Relaxed structures from a DFT study of SF6 adsorbed on bare W(110)

They can include metastable forms and reference structures, such as a clean host or a free molecule. Learned potentials proposed many of the starting structures, and made any amorphous part.

A slab (F6SW64), relaxed in r2SCAN+rVV10 with the first 32 atoms held:
71
Lattice="10.9511 0 0 -3.6504 10.3248 0 0 0 28" pbc="T T F"
W 0.913 1.291 5
W 3.65 1.291 5
W 6.388 1.291 5
W 9.126 1.291 5
W 0 3.872 5
W 2.738 3.872 5
W 5.476 3.872 5
W 8.213 3.872 5
W -0.913 6.453 5
W 1.825 6.453 5
W 4.563 6.453 5
W 7.301 6.453 5
W -1.825 9.034 5
W 0.913 9.034 5
W 3.65 9.034 5
W 6.388 9.034 5
W 0 0 7.235
W 2.738 0 7.235
W 5.476 0 7.235
W 8.213 0 7.235
W -0.913 2.581 7.235
W 1.825 2.581 7.235
W 4.563 2.581 7.235
W 7.301 2.581 7.235
W -1.825 5.162 7.235
W 0.913 5.162 7.235
W 3.65 5.162 7.235
W 6.388 5.162 7.235
W -2.738 7.744 7.235
W 0 7.744 7.235
W 2.738 7.744 7.235
W 5.476 7.744 7.235
W 0.913 1.291 9.479
W 3.651 1.29 9.478
W 6.388 1.29 9.479
W 9.126 1.29 9.479
W 0 3.873 9.479
W 2.739 3.872 9.478
W 5.476 3.871 9.478
W 8.214 3.872 9.478
W -0.913 6.453 9.477
W 1.825 6.453 9.477
W 4.563 6.452 9.478
W 7.301 6.453 9.478
W -1.826 9.035 9.478
W 0.912 9.035 9.477
W 3.65 9.034 9.479
W 6.388 9.034 9.479
W 0 0 11.643
W 2.738 -0.001 11.642
W 5.475 0.001 11.641
W 8.214 0.001 11.643
W -0.913 2.58 11.643
W 1.825 2.579 11.64
W 4.563 2.579 11.64
W 7.301 2.581 11.642
W 0.91 5.162 11.639
W 3.653 5.161 11.639
W 6.39 5.163 11.64
W 9.124 5.162 11.641
W -2.738 7.744 11.642
W -0.001 7.745 11.637
W 2.737 7.746 11.639
W 5.478 7.745 11.64
F 3.501 5.265 14.883
F 1.279 5.449 14.999
F 2.552 7.282 15.008
S 2.487 5.964 15.877
F 2.424 4.648 16.734
F 3.695 6.477 16.744
F 1.477 6.661 16.859

A slab (F6SW64), relaxed in r2SCAN+rVV10 with the first 32 atoms held:
71
Lattice="10.9511 0 0 -3.6504 10.3248 0 0 0 28" pbc="T T F"
W 0.913 1.291 5
W 3.65 1.291 5
W 6.388 1.291 5
W 9.126 1.291 5
W 0 3.872 5
W 2.738 3.872 5
W 5.476 3.872 5
W 8.213 3.872 5
W -0.913 6.453 5
W 1.825 6.453 5
W 4.563 6.453 5
W 7.301 6.453 5
W -1.825 9.034 5
W 0.913 9.034 5
W 3.65 9.034 5
W 6.388 9.034 5
W 0 0 7.235
W 2.738 0 7.235
W 5.476 0 7.235
W 8.213 0 7.235
W -0.913 2.581 7.235
W 1.825 2.581 7.235
W 4.563 2.581 7.235
W 7.301 2.581 7.235
W -1.825 5.162 7.235
W 0.913 5.162 7.235
W 3.65 5.162 7.235
W 6.388 5.162 7.235
W -2.738 7.744 7.235
W 0 7.744 7.235
W 2.738 7.744 7.235
W 5.476 7.744 7.235
W 0.912 1.291 9.477
W 3.65 1.291 9.477
W 6.388 1.29 9.478
W 9.126 1.29 9.478
W -0.001 3.872 9.478
W 2.737 3.872 9.477
W 5.475 3.871 9.479
W 8.213 3.871 9.479
W -0.912 6.454 9.479
W 1.825 6.453 9.478
W 4.563 6.453 9.478
W 7.301 6.453 9.479
W -1.825 9.035 9.479
W 0.913 9.034 9.478
W 3.651 9.034 9.478
W 6.388 9.034 9.479
W 2.736 0 11.639
W 8.215 0 11.64
W 10.95 0 11.641
W -0.912 2.582 11.642
W 1.824 2.582 11.638
W 4.562 2.583 11.639
W 7.303 2.583 11.64
W -1.825 5.162 11.643
W 0.912 5.162 11.642
W 3.65 5.164 11.641
W 6.389 5.163 11.643
W -0.001 7.741 11.64
W 2.738 7.742 11.64
W 5.475 7.744 11.642
W 8.213 7.743 11.643
W 1.828 10.323 11.639
F 5.32 0.09 14.883
F 3.102 0.312 15.005
F 4.406 2.123 15.012
S 4.321 0.806 15.881
F 5.539 1.298 16.744
F 0.587 9.815 16.737
F 3.325 1.52 16.865

A slab (F6SW64), relaxed in r2SCAN+rVV10 with the first 32 atoms held:
71
Lattice="10.9511 0 0 -3.6504 10.3248 0 0 0 28" pbc="T T F"
W 0.913 1.291 5
W 3.65 1.291 5
W 6.388 1.291 5
W 9.126 1.291 5
W 0 3.872 5
W 2.738 3.872 5
W 5.476 3.872 5
W 8.213 3.872 5
W -0.913 6.453 5
W 1.825 6.453 5
W 4.563 6.453 5
W 7.301 6.453 5
W -1.825 9.034 5
W 0.913 9.034 5
W 3.65 9.034 5
W 6.388 9.034 5
W 0 0 7.235
W 2.738 0 7.235
W 5.476 0 7.235
W 8.213 0 7.235
W -0.913 2.581 7.235
W 1.825 2.581 7.235
W 4.563 2.581 7.235
W 7.301 2.581 7.235
W -1.825 5.162 7.235
W 0.913 5.162 7.235
W 3.65 5.162 7.235
W 6.388 5.162 7.235
W -2.738 7.744 7.235
W 0 7.744 7.235
W 2.738 7.744 7.235
W 5.476 7.744 7.235
W 0.913 1.29 9.477
W 3.651 1.29 9.477
W 6.388 1.291 9.478
W 9.126 1.291 9.478
W -0.001 3.872 9.478
W 2.738 3.871 9.479
W 5.475 3.872 9.478
W 8.213 3.872 9.478
W -0.913 6.453 9.478
W 1.825 6.452 9.479
W 4.563 6.453 9.479
W 7.301 6.453 9.478
W -1.825 9.034 9.477
W 0.913 9.034 9.478
W 3.651 9.035 9.479
W 6.389 9.035 9.479
W 5.475 0 11.642
W 1.827 2.581 11.639
W 4.565 2.581 11.641
W 7.299 2.581 11.64
W 10.036 2.583 11.639
W -1.825 5.164 11.64
W 0.913 5.165 11.639
W 3.651 5.163 11.643
W 6.388 5.162 11.642
W -2.737 7.742 11.641
W 0 7.744 11.642
W 2.738 7.744 11.643
W 5.475 7.742 11.643
W -3.65 10.323 11.639
W -0.911 10.324 11.637
W 4.561 10.324 11.64
F -0.731 2.475 14.901
F 0.221 0.459 15.014
F 1.493 2.293 14.982
S 0.298 1.778 15.88
F 0.374 3.096 16.734
F 1.325 1.084 16.846
F 10.057 1.266 16.766

A slab (F6SW64), relaxed in r2SCAN+rVV10 with the first 32 atoms held:
71
Lattice="10.9511 0 0 -3.6504 10.3248 0 0 0 28" pbc="T T F"
W 0.913 1.291 5
W 3.65 1.291 5
W 6.388 1.291 5
W 9.126 1.291 5
W 0 3.872 5
W 2.738 3.872 5
W 5.476 3.872 5
W 8.213 3.872 5
W -0.913 6.453 5
W 1.825 6.453 5
W 4.563 6.453 5
W 7.301 6.453 5
W -1.825 9.034 5
W 0.913 9.034 5
W 3.65 9.034 5
W 6.388 9.034 5
W 0 0 7.235
W 2.738 0 7.235
W 5.476 0 7.235
W 8.213 0 7.235
W -0.913 2.581 7.235
W 1.825 2.581 7.235
W 4.563 2.581 7.235
W 7.301 2.581 7.235
W -1.825 5.162 7.235
W 0.913 5.162 7.235
W 3.65 5.162 7.235
W 6.388 5.162 7.235
W -2.738 7.744 7.235
W 0 7.744 7.235
W 2.738 7.744 7.235
W 5.476 7.744 7.235
W 0.913 1.29 9.478
W 3.651 1.291 9.479
W 6.389 1.291 9.478
W 9.127 1.29 9.478
W 0 3.872 9.478
W 2.737 3.872 9.477
W 5.476 3.872 9.477
W 8.213 3.871 9.478
W -0.913 6.452 9.479
W 1.825 6.453 9.478
W 4.563 6.453 9.477
W 7.3 6.452 9.479
W -1.825 9.034 9.479
W 0.913 9.035 9.479
W 3.651 9.034 9.478
W 6.388 9.034 9.478
W 0 0 11.642
W 2.737 -0.001 11.643
W -0.911 2.582 11.64
W 1.824 2.581 11.641
W 4.561 2.581 11.639
W 7.303 2.579 11.639
W -1.823 5.164 11.639
W 0.913 5.163 11.642
W 3.649 5.163 11.638
W 6.388 5.165 11.639
W -2.737 7.745 11.643
W 0 7.744 11.643
W 2.738 7.743 11.642
W 5.475 7.745 11.641
W 1.825 10.323 11.64
W 4.564 10.323 11.64
F 7.205 2.706 14.871
F 4.992 2.945 15.042
F 6.306 4.748 14.979
S 6.234 3.449 15.877
F 7.475 3.952 16.7
F 6.164 2.153 16.763
F 5.266 4.189 16.87

A slab (F6SW64), relaxed in r2SCAN+rVV10 with the first 32 atoms held:
71
Lattice="10.9511 0 0 -3.6504 10.3248 0 0 0 28" pbc="T T F"
W 0.913 1.291 5
W 3.65 1.291 5
W 6.388 1.291 5
W 9.126 1.291 5
W 0 3.872 5
W 2.738 3.872 5
W 5.476 3.872 5
W 8.213 3.872 5
W -0.913 6.453 5
W 1.825 6.453 5
W 4.563 6.453 5
W 7.301 6.453 5
W -1.825 9.034 5
W 0.913 9.034 5
W 3.65 9.034 5
W 6.388 9.034 5
W 0 0 7.235
W 2.738 0 7.235
W 5.476 0 7.235
W 8.213 0 7.235
W -0.913 2.581 7.235
W 1.825 2.581 7.235
W 4.563 2.581 7.235
W 7.301 2.581 7.235
W -1.825 5.162 7.235
W 0.913 5.162 7.235
W 3.65 5.162 7.235
W 6.388 5.162 7.235
W -2.738 7.744 7.235
W 0 7.744 7.235
W 2.738 7.744 7.235
W 5.476 7.744 7.235
W 0.911 1.289 9.48
W 3.65 1.286 9.469
W 6.386 1.29 9.459
W 9.125 1.295 9.475
W -0.005 3.871 9.471
W 2.732 3.864 9.463
W 5.464 3.885 9.479
W 8.194 3.886 9.48
W 1.842 6.444 9.491
W 4.576 6.442 9.514
W -0.908 6.455 9.47
W 7.298 6.462 9.473
W -1.82 9.034 9.478
W 0.919 9.025 9.475
W 3.652 9.027 9.485
W 6.395 9.034 9.473
W 0.007 0.007 11.639
W 5.488 0.003 11.63
W 8.224 0.065 11.604
W 4.548 2.546 11.599
W -0.91 2.587 11.641
W 1.803 2.56 11.621
W 7.289 2.569 11.617
W -1.813 5.178 11.613
W 0.893 5.151 11.618
W 0.028 7.743 11.64
W -2.741 7.76 11.625
W -0.906 10.313 11.64
W 3.628 5.081 11.741
W 2.727 7.795 11.676
W 5.521 7.751 11.664
W 6.403 5.16 11.786
F 4.125 7.833 13.314
F 6.516 4.967 13.782
F 3.525 5.178 13.78
S 4.989 6.002 15.057
F 4.928 4.6 15.706
F 3.811 6.585 15.903
F 6.101 6.514 16.057

A slab (F6SW64), relaxed in r2SCAN+rVV10 with the first 32 atoms held:
71
Lattice="10.9511 0 0 -3.6504 10.3248 0 0 0 28" pbc="T T F"
W 0.913 1.291 5
W 3.65 1.291 5
W 6.388 1.291 5
W 9.126 1.291 5
W 0 3.872 5
W 2.738 3.872 5
W 5.476 3.872 5
W 8.213 3.872 5
W -0.913 6.453 5
W 1.825 6.453 5
W 4.563 6.453 5
W 7.301 6.453 5
W -1.825 9.034 5
W 0.913 9.034 5
W 3.65 9.034 5
W 6.388 9.034 5
W 0 0 7.235
W 2.738 0 7.235
W 5.476 0 7.235
W 8.213 0 7.235
W -0.913 2.581 7.235
W 1.825 2.581 7.235
W 4.563 2.581 7.235
W 7.301 2.581 7.235
W -1.825 5.162 7.235
W 0.913 5.162 7.235
W 3.65 5.162 7.235
W 6.388 5.162 7.235
W -2.738 7.744 7.235
W 0 7.744 7.235
W 2.738 7.744 7.235
W 5.476 7.744 7.235
W 0.902 1.286 9.471
W 3.646 1.298 9.485
W 6.383 1.297 9.466
W 9.119 1.293 9.473
W 0.003 3.866 9.486
W 2.731 3.873 9.511
W 5.471 3.861 9.459
W 8.203 3.882 9.481
W -0.898 6.44 9.481
W 1.829 6.45 9.498
W 4.58 6.451 9.507
W 7.308 6.472 9.465
W -1.824 9.028 9.479
W 0.916 9.029 9.454
W 3.656 9.031 9.485
W 6.39 9.038 9.474
W 5.473 0 11.614
W 10.943 -0.001 11.628
W 8.224 0.061 11.609
W -0.9 2.577 11.632
W 7.278 2.586 11.638
W 3.652 5.137 11.634
W -1.788 5.155 11.631
W 0.048 7.732 11.631
W 8.193 7.754 11.62
W -0.915 10.257 11.604
W 1.771 2.512 11.681
W 4.548 2.522 11.662
W 0.89 5.191 11.71
W 6.37 5.152 11.736
W 5.511 7.766 11.691
W 2.725 7.851 11.662
F 3.145 2.68 13.269
F 2.338 5.182 13.266
F 4.056 7.503 13.252
S 6.406 4.798 13.87
F 7.484 3.9 14.691
F 5.227 4.112 14.715
F 6.558 5.96 14.969

A slab (F6SW64), relaxed in r2SCAN+rVV10 with the first 32 atoms held:
71
Lattice="10.9511 0 0 -3.6504 10.3248 0 0 0 28" pbc="T T F"
W 0.913 1.291 5
W 3.65 1.291 5
W 6.388 1.291 5
W 9.126 1.291 5
W 0 3.872 5
W 2.738 3.872 5
W 5.476 3.872 5
W 8.213 3.872 5
W -0.913 6.453 5
W 1.825 6.453 5
W 4.563 6.453 5
W 7.301 6.453 5
W -1.825 9.034 5
W 0.913 9.034 5
W 3.65 9.034 5
W 6.388 9.034 5
W 0 0 7.235
W 2.738 0 7.235
W 5.476 0 7.235
W 8.213 0 7.235
W -0.913 2.581 7.235
W 1.825 2.581 7.235
W 4.563 2.581 7.235
W 7.301 2.581 7.235
W -1.825 5.162 7.235
W 0.913 5.162 7.235
W 3.65 5.162 7.235
W 6.388 5.162 7.235
W -2.738 7.744 7.235
W 0 7.744 7.235
W 2.738 7.744 7.235
W 5.476 7.744 7.235
W 0.905 1.286 9.467
W 3.652 1.296 9.473
W 6.381 1.296 9.476
W 9.114 1.28 9.472
W -0.026 3.876 9.5
W 2.732 3.885 9.495
W 5.458 3.885 9.483
W 8.221 3.856 9.475
W -0.896 6.446 9.467
W 7.323 6.435 9.487
W 1.834 6.463 9.458
W 4.539 6.481 9.512
W -1.821 9.031 9.461
W 0.943 9.022 9.482
W 3.657 9.033 9.48
W 6.387 9.039 9.462
W 5.446 0.02 11.605
W 1.789 2.51 11.641
W 7.223 2.629 11.627
W 6.464 5.129 11.594
W 0.014 7.723 11.606
W -2.705 7.765 11.59
W 5.474 7.828 11.639
W -3.607 10.291 11.608
W -0.922 10.324 11.626
W 4.598 10.298 11.635
W 4.602 2.548 11.687
W -0.901 2.567 11.673
W 0.905 5.185 11.654
W 3.564 5.16 11.682
W 9.079 5.224 11.908
W 2.696 7.751 11.864
F 5.259 6.093 13.045
F 8.329 1.661 13.128
F 3.87 3.768 13.245
S 0.484 3.557 13.372
F 2.862 7.67 13.74
F 8.949 5.234 13.783
F 1.134 3.095 14.892

A slab (F6SW64), relaxed in rev-vdW-DF2 with the first 32 atoms held:
71
Lattice="10.9873 0 0 -3.6624 10.3589 0 0 0 28.0924" pbc="T T F"
W 0.916 1.295 5.016
W 3.662 1.295 5.016
W 6.409 1.295 5.016
W 9.156 1.295 5.016
W 0 3.885 5.016
W 2.747 3.885 5.016
W 5.494 3.885 5.016
W 8.24 3.885 5.016
W -0.916 6.474 5.016
W 1.831 6.474 5.016
W 4.578 6.474 5.016
W 7.325 6.474 5.016
W -1.831 9.064 5.016
W 0.916 9.064 5.016
W 3.662 9.064 5.016
W 6.409 9.064 5.016
W 0 0 7.259
W 2.747 0 7.259
W 5.494 0 7.259
W 8.24 0 7.259
W -0.916 2.59 7.259
W 1.831 2.59 7.259
W 4.578 2.59 7.259
W 7.325 2.59 7.259
W -1.831 5.179 7.259
W 0.916 5.179 7.259
W 3.662 5.179 7.259
W 6.409 5.179 7.259
W -2.747 7.77 7.259
W 0 7.77 7.259
W 2.747 7.77 7.259
W 5.494 7.77 7.259
W 0.916 1.295 9.505
W 3.663 1.294 9.505
W 6.409 1.295 9.505
W 9.156 1.295 9.506
W 0 3.885 9.506
W 2.747 3.884 9.505
W 5.494 3.884 9.505
W 8.241 3.884 9.505
W -0.916 6.474 9.504
W 1.831 6.474 9.504
W 4.578 6.474 9.505
W 7.325 6.474 9.505
W -1.832 9.064 9.505
W 0.915 9.064 9.505
W 3.662 9.064 9.506
W 6.409 9.064 9.506
W 0 0 11.674
W 2.747 -0.001 11.674
W 5.493 0.001 11.673
W 8.241 0.001 11.674
W -0.916 2.589 11.674
W 1.831 2.588 11.672
W 4.578 2.588 11.673
W 7.325 2.59 11.674
W 0.914 5.179 11.67
W 3.665 5.178 11.67
W 6.411 5.18 11.673
W 9.155 5.179 11.673
W -2.747 7.769 11.674
W -0.001 7.77 11.671
W 2.747 7.771 11.67
W 5.495 7.77 11.673
F 3.499 5.245 15.041
F 1.239 5.343 15.075
F 2.456 7.247 15.169
S 2.409 5.893 16.022
F 2.364 4.54 16.863
F 3.577 6.441 16.957
F 1.322 6.539 16.99

A slab (F6SW64), relaxed in vdW-DF2 with the first 32 atoms held:
71
Lattice="11.2424 0 0 -3.7475 10.5994 0 0 0 28.7448" pbc="T T F"
W 0.937 1.325 5.133
W 3.747 1.325 5.133
W 6.558 1.325 5.133
W 9.369 1.325 5.133
W 0 3.975 5.133
W 2.811 3.975 5.133
W 5.622 3.975 5.133
W 8.431 3.975 5.133
W -0.937 6.625 5.133
W 1.873 6.625 5.133
W 4.684 6.625 5.133
W 7.495 6.625 5.133
W -1.874 9.274 5.133
W 0.937 9.274 5.133
W 3.747 9.274 5.133
W 6.558 9.274 5.133
W 0 0 7.428
W 2.811 0 7.428
W 5.622 0 7.428
W 8.431 0 7.428
W -0.937 2.65 7.428
W 1.873 2.65 7.428
W 4.684 2.65 7.428
W 7.495 2.65 7.428
W -1.874 5.299 7.428
W 0.937 5.299 7.428
W 3.747 5.299 7.428
W 6.558 5.299 7.428
W -2.811 7.95 7.428
W 0 7.95 7.428
W 2.811 7.95 7.428
W 5.622 7.95 7.428
W 0.939 1.319 9.728
W 3.748 1.323 9.717
W 6.555 1.331 9.722
W 9.368 1.325 9.73
W -0.004 3.971 9.72
W 2.789 3.989 9.74
W 5.598 3.991 9.728
W 8.425 3.975 9.722
W -0.914 6.608 9.732
W 4.663 6.64 9.74
W 7.497 6.624 9.717
W -1.869 9.271 9.723
W 0.96 9.258 9.732
W 3.75 9.28 9.72
W 6.564 9.275 9.728
W 1.895 6.61 9.753
W 5.629 0.026 11.921
W 8.446 0.028 11.932
W 1.849 2.602 11.915
W 4.674 2.625 11.919
W 10.284 2.627 11.932
W 7.485 2.657 11.942
W 6.578 5.318 11.919
W 9.346 5.284 11.921
W -2.799 7.95 11.942
W -0.01 7.956 11.905
W 5.659 7.988 11.915
W -0.933 10.589 11.942
W -3.738 10.593 11.952
W 0.904 5.263 12.089
W 3.765 5.288 12.063
W 2.834 7.993 12.089
F 3.94 5.164 14.124
F 0.794 5.287 14.137
F 2.775 8.088 14.137
S 2.458 6.211 15.559
F 2.344 4.848 16.416
F 3.705 6.773 16.416
F 1.341 7.001 16.428

A slab (F6SW64), relaxed in rev-vdW-DF2 with the first 32 atoms held:
71
Lattice="10.9873 0 0 -3.6624 10.3589 0 0 0 28.0924" pbc="T T F"
W 0.916 1.295 5.016
W 3.662 1.295 5.016
W 6.409 1.295 5.016
W 9.156 1.295 5.016
W 0 3.885 5.016
W 2.747 3.885 5.016
W 5.494 3.885 5.016
W 8.24 3.885 5.016
W -0.916 6.474 5.016
W 1.831 6.474 5.016
W 4.578 6.474 5.016
W 7.325 6.474 5.016
W -1.831 9.064 5.016
W 0.916 9.064 5.016
W 3.662 9.064 5.016
W 6.409 9.064 5.016
W 0 0 7.259
W 2.747 0 7.259
W 5.494 0 7.259
W 8.24 0 7.259
W -0.916 2.59 7.259
W 1.831 2.59 7.259
W 4.578 2.59 7.259
W 7.325 2.59 7.259
W -1.831 5.179 7.259
W 0.916 5.179 7.259
W 3.662 5.179 7.259
W 6.409 5.179 7.259
W -2.747 7.77 7.259
W 0 7.77 7.259
W 2.747 7.77 7.259
W 5.494 7.77 7.259
W 0.901 1.291 9.488
W 3.662 1.291 9.494
W 6.396 1.3 9.52
W 9.128 1.288 9.491
W -0.028 3.898 9.509
W 2.745 3.894 9.512
W 5.49 3.882 9.521
W 8.238 3.881 9.496
W -0.901 6.467 9.497
W 1.841 6.487 9.467
W 4.561 6.497 9.541
W 7.346 6.457 9.525
W 0.948 9.048 9.515
W -1.825 9.064 9.49
W 3.676 9.061 9.516
W 6.401 9.072 9.494
W 0.002 0.005 11.637
W 5.427 0.006 11.63
W -2.685 7.829 11.614
W 0.018 7.754 11.641
W 2.732 0.005 11.662
W 8.292 -0.001 11.696
W 1.827 2.507 11.668
W 4.564 2.559 11.736
W 7.279 2.615 11.696
W 10.048 2.621 11.65
W 0.9 5.199 11.673
W 3.56 5.159 11.656
W 6.492 5.162 11.652
W 5.482 7.842 11.696
W 9.121 5.236 11.923
W 2.745 7.733 11.891
F 5.822 6.387 13.248
F 7.614 1.191 13.311
F 4.103 3.948 13.306
S 0.462 3.537 13.37
F 8.963 5.368 13.807
F 2.759 7.78 13.786
F 0.924 3.198 15.012

A slab (F6SW64), relaxed in vdW-DF2 with the first 32 atoms held:
71
Lattice="11.2424 0 0 -3.7475 10.5994 0 0 0 28.7448" pbc="T T F"
W 0.937 1.325 5.133
W 3.747 1.325 5.133
W 6.558 1.325 5.133
W 9.369 1.325 5.133
W 0 3.975 5.133
W 2.811 3.975 5.133
W 5.622 3.975 5.133
W 8.431 3.975 5.133
W -0.937 6.625 5.133
W 1.873 6.625 5.133
W 4.684 6.625 5.133
W 7.495 6.625 5.133
W -1.874 9.274 5.133
W 0.937 9.274 5.133
W 3.747 9.274 5.133
W 6.558 9.274 5.133
W 0 0 7.428
W 2.811 0 7.428
W 5.622 0 7.428
W 8.431 0 7.428
W -0.937 2.65 7.428
W 1.873 2.65 7.428
W 4.684 2.65 7.428
W 7.495 2.65 7.428
W -1.874 5.299 7.428
W 0.937 5.299 7.428
W 3.747 5.299 7.428
W 6.558 5.299 7.428
W -2.811 7.95 7.428
W 0 7.95 7.428
W 2.811 7.95 7.428
W 5.622 7.95 7.428
W 0.922 1.324 9.698
W 6.558 1.322 9.729
W 9.355 1.312 9.713
W 3.728 1.353 9.736
W 5.628 3.975 9.743
W 8.433 3.956 9.727
W -0.945 6.619 9.735
W 1.883 6.635 9.666
W -1.867 9.285 9.692
W 0.978 9.256 9.724
W 3.763 9.265 9.74
W 6.563 9.267 9.72
W 0.001 3.964 9.76
W 2.792 3.976 9.775
W 4.649 6.645 9.78
W 7.499 6.633 9.763
W 0.03 0.001 11.897
W 5.575 0.002 11.888
W -0.876 2.641 11.938
W 6.655 5.235 11.925
W 3.567 5.303 11.949
W 0.066 7.949 11.86
W -0.957 10.575 11.894
W 8.518 0.001 11.959
W 4.771 2.589 11.973
W 7.421 2.667 11.978
W 0.952 5.349 11.959
W 9.318 5.318 12.024
W -2.75 8.033 11.996
W 5.607 8.046 11.966
W 1.849 2.496 12.206
W 2.809 7.913 12.211
F 4.331 4.091 13.531
F 5.951 6.517 13.506
F 8.114 1.438 13.613
S -0.45 4.305 13.745
F 8.748 6.854 13.691
F 2.13 2.527 14.107
F 2.841 8.003 14.139
